Relaxed surfaces of Sr3IrO6 (P21/c)

Miller indices refer to the conventional cell with roughly a = 5.8 Å, b = 6.1 Å, c = 10.1 Å, beta = 124.6°. A slab's termination, or an adsorbate's site, needn't be the most stable one. Unless it was free, the lattice is the bulk crystal's, which may come from another functional.

A (001) slab (4 Ir, 24 O and 12 Sr atoms), relaxed in r2SCAN:
40
Lattice="5.8171 0 0 0 6.0547 0 0 0 32.0382" pbc="T T F"
O 2.467 2.723 7.94
Sr 0.108 3.125 8.19
O 4.141 4.464 9.209
O 4.558 1.869 9.57
Ir 2.991 2.994 9.72
Sr 0.015 6.025 9.856
O 1.409 4.144 10.009
O 1.835 1.528 10.297
O 3.495 3.329 11.582
Sr 2.863 5.794 11.804
Sr 0.136 2.731 11.872
O 5.301 0.25 12.117
O 1.072 4.496 13.434
O 1.65 1.098 13.55
Sr 2.994 3.074 13.917
Ir 0.093 0.032 13.95
O 4.361 5.011 14.349
O 4.93 1.642 14.423
O 0.684 5.854 15.77
Sr 3.108 0.368 15.995
Sr 0.008 3.395 16.044
O 2.432 2.827 16.269
O 4.004 4.669 17.616
O 4.572 1.984 17.69
Sr 0.122 0.047 18.122
Ir 3.023 3.059 18.089
O 1.466 4.126 18.489
O 2.044 1.469 18.606
O 3.632 3.278 19.922
Sr 0.253 2.767 20.235
Sr 2.98 5.759 20.167
O 5.438 0.302 20.457
O 1.281 4.555 21.742
O 1.707 1.117 22.03
Sr 3.101 2.997 22.183
Ir 0.125 6.021 22.319
O 4.375 4.897 22.469
O 4.793 1.437 22.83
Sr 3.008 0.098 23.849
O 0.649 5.75 24.099

A (001) slab (6 Ir, 36 O and 18 Sr atoms), relaxed in r2SCAN with the first 25 atoms held:
60
Lattice="5.8171 0 0 0 6.0547 0 0 0 39.0973" pbc="T T F"
O 4.343 4.986 14.594
O 4.927 1.601 14.721
O 0.68 5.803 16.038
Sr 3.101 0.325 16.28
Sr 0.015 3.352 16.318
O 2.436 2.776 16.559
O 4.006 4.629 17.876
O 4.59 1.959 18.004
Sr 0.118 0 18.383
Ir 3.027 3.027 18.383
O 1.464 4.096 18.763
O 2.048 1.426 18.89
O 3.618 3.279 20.207
Sr 0.222 2.703 20.449
Sr 2.953 5.73 20.487
O 5.374 0.252 20.728
O 1.127 4.453 22.045
O 1.711 1.068 22.173
Ir 0.148 0 22.552
Sr 3.057 3.027 22.552
O 4.402 4.986 22.932
O 4.986 1.601 23.059
O 0.739 5.803 24.376
Sr 3.16 0.325 24.618
Sr 0.074 3.352 24.656
O 0.637 5.733 7.763
Sr 2.837 0.316 8.137
Sr 0.205 3.445 8.147
O 2.562 2.791 8.158
O 3.932 4.686 9.603
O 4.644 2.057 9.709
Sr 0.037 0.028 10.029
Ir 3.02 3.034 10.013
O 2.071 1.365 10.43
O 1.386 4.036 10.355
O 3.514 3.253 11.874
Sr 0.155 2.704 12.105
Sr 2.895 5.72 12.145
O 5.312 0.255 12.397
O 1.065 4.454 13.7
O 1.649 1.069 13.822
Ir 0.088 0.001 14.213
Sr 2.993 3.026 14.219
O 2.51 2.809 24.906
O 4.046 4.643 26.293
O 4.638 1.986 26.362
Sr 0.183 0.03 26.638
Ir 3.064 3.025 26.764
O 1.493 4.103 27.121
O 2.088 1.419 27.188
O 3.579 3.205 28.631
Sr 0.248 2.786 28.85
Sr 2.968 5.7 28.826
O 5.377 0.273 28.883
O 1.653 1.133 30.375
O 1.298 4.542 30.387
Ir 0.114 6.049 30.625
O 4.536 4.886 31.03
Sr 3.09 2.936 31.096
O 5.016 1.49 31.254

A (011) slab (10 Ir, 60 O and 30 Sr atoms), relaxed in r2SCAN with the first 38 atoms held:
100
Lattice="5.8171 0 0 -0.0592 10.3045 0 0 0 39.8962" pbc="T T F"
O 1.592 1.119 15.69
O 0.561 8.865 15.917
Sr 0.104 3.474 16
O 3.888 6.688 16.047
O 1.346 5.657 16.136
O 3.499 4.008 16.324
Sr 2.983 9.008 16.525
O 4.868 0.715 16.643
Sr 2.938 1.963 17.498
Sr 0 7.115 17.498
O 1.009 3.211 18.354
Sr 2.834 5.222 18.472
O 2.318 10.222 18.673
O 4.471 8.573 18.861
Sr 5.773 0.452 18.997
O 1.929 7.543 18.95
O 5.256 5.365 19.08
O 4.284 2.807 19.307
Ir 0.03 3.742 19.948
Ir 2.909 8.894 19.948
O 1.592 4.676 20.59
O 0.62 2.118 20.816
Sr 0.104 7.032 20.899
O 3.888 10.245 20.946
O 1.346 9.215 21.036
O 3.499 7.566 21.223
Sr 3.042 2.261 21.425
O 4.868 4.272 21.542
Sr 0.059 0.368 22.398
Sr 2.938 5.52 22.398
O 1.009 6.769 23.254
Sr 2.834 8.78 23.371
O 2.377 3.475 23.572
O 1.989 0.796 23.849
O 4.53 1.826 23.76
Sr 5.773 4.009 23.897
O 5.256 8.923 23.979
O 4.284 6.364 24.206
Sr 0.489 0.5 8.04
O 1.868 2.503 8.704
O 1.106 6.326 8.707
O 4.525 1.563 9.006
Sr 2.982 8.053 9.041
O 5.458 8.644 9.085
Sr 5.612 3.921 9.198
O 4.291 6.067 9.423
O 2.198 0.009 9.495
Ir 2.926 1.732 10.116
Ir 0.033 6.962 10.097
O 3.764 3.322 10.857
O 1.561 7.787 10.963
O 0.424 5.341 11.13
Sr 0.085 10.099 11.201
O 1.412 1.991 11.301
O 3.747 0.699 11.552
Sr 2.923 5.52 11.617
O 4.729 7.665 11.571
Sr 5.733 3.457 12.528
Sr 2.912 8.83 12.625
O 0.968 9.959 13.487
Sr 2.796 1.731 13.622
O 2.363 6.729 13.795
O 4.446 4.998 13.925
O 1.875 4.04 14.013
Sr 5.727 7.176 14.02
O 5.251 1.81 14.209
O 4.245 9.54 14.43
Ir 2.904 5.351 15.04
Ir 0.03 0.182 15.066
Ir 2.968 2.149 24.838
Ir 0.032 7.291 24.845
O 1.596 8.251 25.492
O 0.653 5.668 25.687
O 3.898 3.533 25.829
Sr 0.185 0.238 25.891
O 1.398 2.407 25.929
O 3.601 0.871 26.142
Sr 3.042 5.851 26.4
O 4.917 7.79 26.454
Sr 0.047 3.889 27.184
Sr 3.011 9.111 27.196
Sr 2.94 2.201 28.311
O 1.551 0.147 28.628
O 1.893 4.494 28.609
O 4.513 5.268 28.62
O 2.527 7.216 28.625
O 5.389 2.088 28.774
O 4.681 9.684 28.81
Sr 0.016 7.419 28.989
Ir 2.968 5.671 29.789
Ir 0.059 0.527 29.853
Sr 0.063 4.037 30.41
Sr 2.964 8.996 30.568
O 1.42 6.046 30.772
O 4.084 6.815 30.771
O 1.114 1.79 30.922
O 3.433 4.093 30.863
O 0.559 9.347 30.853
O 4.312 0.817 31.003
Sr 2.981 2.254 32.095

A (11-1) slab (10 Ir, 60 O and 30 Sr atoms), relaxed in r2SCAN with the first 40 atoms held:
100
Lattice="8.3383 0 0 0.0413 8.3962 0 0 0 35.1566" pbc="T T F"
O 6.613 7.673 13.69
O 3.752 5.53 13.881
O 0.472 6.037 13.893
O 2.424 3.112 14.039
Sr 0.083 3.694 14.281
Ir 4.252 3.694 14.281
Ir 0.103 7.892 14.281
Sr 4.272 7.892 14.281
O 6.08 4.276 14.524
O 8.032 1.351 14.67
O 4.752 1.858 14.682
O 1.931 8.111 14.872
Sr 2.206 5.882 16.089
O 7.941 7.418 16.099
Sr 2.149 1.807 16.218
O 3.883 4.008 16.15
Sr 6.355 1.215 16.54
O 4.661 7.41 16.607
O 0.603 4 16.658
Sr 6.339 5.537 16.668
O 6.613 3.307 17.885
O 3.752 1.164 18.075
O 0.472 1.671 18.088
O 2.465 7.142 18.234
Ir 0.103 3.526 18.476
Sr 4.272 3.526 18.476
Sr 0.124 7.724 18.476
Ir 4.293 7.724 18.476
O 6.121 8.306 18.718
O 8.073 5.381 18.865
O 4.793 5.888 18.877
O 1.931 3.745 19.067
Sr 2.206 1.516 20.284
O 7.941 3.052 20.294
O 3.925 8.038 20.345
Sr 2.19 5.837 20.413
Sr 6.396 5.245 20.734
O 4.661 3.044 20.802
Sr 6.339 1.17 20.863
O 0.645 8.03 20.853
O 3.66 4.14 7.753
O 7.762 7.844 7.811
Sr 2.113 2.387 7.987
Sr 2.284 6.004 7.98
Sr 6.225 1.267 8.19
O 0.504 4.293 8.2
O 4.547 7.714 8.201
Sr 6.42 5.933 8.299
O 6.596 3.531 9.413
O 3.695 1.468 9.666
O 0.475 1.993 9.729
O 2.407 7.444 9.9
Ir 0.043 3.846 10.037
Sr 4.313 3.833 10.035
Ir 4.236 8.026 10.084
Sr 0.096 8.055 10.077
O 6.021 0.226 10.352
O 7.969 5.697 10.411
O 1.911 4.116 10.546
O 4.758 6.198 10.461
Sr 2.178 1.864 11.877
O 7.924 3.413 11.885
Sr 2.152 6.135 12.042
O 3.879 8.353 11.956
O 4.617 3.377 12.412
Sr 6.353 5.591 12.351
Sr 6.314 1.509 12.483
O 0.608 8.373 12.48
O 6.682 7.313 22.118
O 3.802 5.184 22.304
O 0.55 5.703 22.32
O 2.503 2.733 22.473
Sr 0.169 3.341 22.586
Sr 4.326 7.583 22.573
Ir 4.316 3.345 22.71
Ir 0.172 7.566 22.699
O 6.156 3.929 22.924
O 8.084 1.017 23.04
O 4.843 1.52 23.064
O 2.019 7.793 23.217
Sr 2.28 5.599 24.495
O 3.967 3.658 24.602
O 8.088 7.122 24.553
Sr 2.253 1.369 24.722
O 4.766 7.089 24.797
O 0.73 3.626 24.874
Sr 6.453 0.982 24.976
Sr 6.422 5.252 25.044
O 4.171 0.955 26.337
O 6.625 3.103 26.331
O 0.275 1.363 26.35
O 2.502 7.333 26.357
Ir 0.195 3.263 26.611
Ir 4.385 7.456 26.564
O 8.238 5.068 26.999
O 4.502 5.655 27.036
O 6.184 7.737 27.02
Sr 4.282 3.264 27.063
Sr 0.235 7.445 27.069
O 1.884 3.244 27.353

A (111) slab (12 Ir, 72 O and 36 Sr atoms), relaxed in r2SCAN with the first 42 atoms held:
120
Lattice="8.3963 0 0 -0.3768 11.7981 0 0 0 33.1596" pbc="T T F"
O 3.755 1.075 13.601
O 0.529 7.683 13.629
O 3.929 6.727 13.848
O 0.251 10.383 14.047
O 8.047 4.538 14.173
O 6.502 8.721 14.454
Sr 6.157 6.062 14.907
Sr 1.836 5.945 14.97
O 6.67 2.353 15.102
Ir 0.127 2.895 15.098
Sr 4.325 2.895 15.098
O 1.98 3.437 15.093
Ir -0.062 8.794 15.098
Sr 4.137 8.794 15.098
Sr 6.437 11.643 15.225
Sr 2.116 11.525 15.288
O 1.772 8.867 15.741
O 0.603 1.252 16.022
O 8.023 7.205 16.149
O 4.344 10.861 16.347
O 4.895 4.715 16.594
O 7.744 9.905 16.566
O -0.101 3.759 16.812
O 4.617 7.415 17.011
O 4.017 1.57 17.138
O 2.471 5.753 17.418
Sr 6.202 2.977 17.935
Sr 2.127 3.095 17.871
O 6.346 0.469 18.057
Sr 0.106 5.826 18.062
Ir 4.305 5.826 18.062
O 2.263 11.183 18.067
Sr -0.082 11.725 18.062
Ir 4.116 11.725 18.062
Sr 2.407 8.675 18.189
Sr 6.482 8.558 18.253
O 6.138 5.899 18.706
O 4.593 10.082 18.986
O 3.992 4.237 19.113
O 0.314 7.893 19.312
O 3.714 6.937 19.53
O 0.865 1.747 19.558
O 0.11 1.701 7.818
O 0.156 4.551 8.166
O 4.039 0.157 8.288
O 7.646 10.45 8.483
Sr 3.887 9.596 8.835
Sr 4.101 2.591 8.95
O 6.404 3.036 8.932
Sr 1.692 0.168 8.973
Sr 6.395 0.42 8.995
Ir -0.07 2.972 9.153
O 6.247 8.265 9.165
O 1.508 9.337 9.301
Sr 6.497 5.626 9.441
Ir 8.02 8.899 9.428
O 1.863 2.907 9.599
Sr 1.891 5.471 9.662
O 0.128 7.136 10.02
O 4.235 4.913 10.331
O 8.098 1.44 10.413
O 8.088 4.172 10.728
O 4.714 10.661 10.715
O 4.621 1.582 11.073
O 3.61 7.448 11.144
O 7.889 9.511 11.168
O 2.171 11.623 11.454
O 5.961 6.323 12.011
Sr 5.651 8.808 12.025
Sr 1.875 9.029 11.989
Ir 4.095 5.82 12.082
Ir 4.001 11.791 12.128
Sr 6.581 2.731 12.206
Sr 2.415 2.775 12.169
O 2.237 5.303 12.176
Sr -0.104 5.93 12.236
Sr -0.223 11.76 12.176
O 6.181 0.133 12.797
O 4.589 4.206 13.006
O 3.706 10.17 13.185
O 0.366 2.014 13.403
O 4.254 0.808 19.756
O 0.537 4.45 19.974
O 8.05 10.414 20.154
O 6.835 2.689 20.363
Sr 4.347 8.691 20.923
Sr 2.205 0.047 20.991
Sr 6.435 0.091 20.953
Ir 0.242 2.829 21.031
Sr 4.466 2.86 20.984
O 2.006 9.317 20.984
Sr 6.988 5.812 21.134
O 6.679 8.297 21.149
Ir 0.148 8.8 21.077
Sr 2.368 5.591 21.171
O 2.072 2.997 21.706
O 4.75 5.109 21.991
O 0.633 7.172 22.016
O -0.001 1.239 22.086
O 7.925 3.959 22.444
O 4.551 10.448 22.432
O 4.918 1.382 22.747
O 0.008 9.707 22.829
O 4.115 7.484 23.14
Sr 2.352 9.149 23.497
O 2.38 11.713 23.561
Ir 4.619 5.721 23.731
Sr 6.142 8.994 23.719
O 2.735 5.283 23.858
O 6.393 6.355 23.995
Ir 4.313 11.648 24.007
Sr 0.519 0.231 24.21
Sr 6.621 2.402 24.165
Sr 2.928 2.654 24.187
O 6.235 11.584 24.228
Sr 0.356 5.024 24.325
O 4.994 4.17 24.677
O 0.581 2.665 24.872
O 4.087 10.069 24.994
O 4.51 1.121 25.342
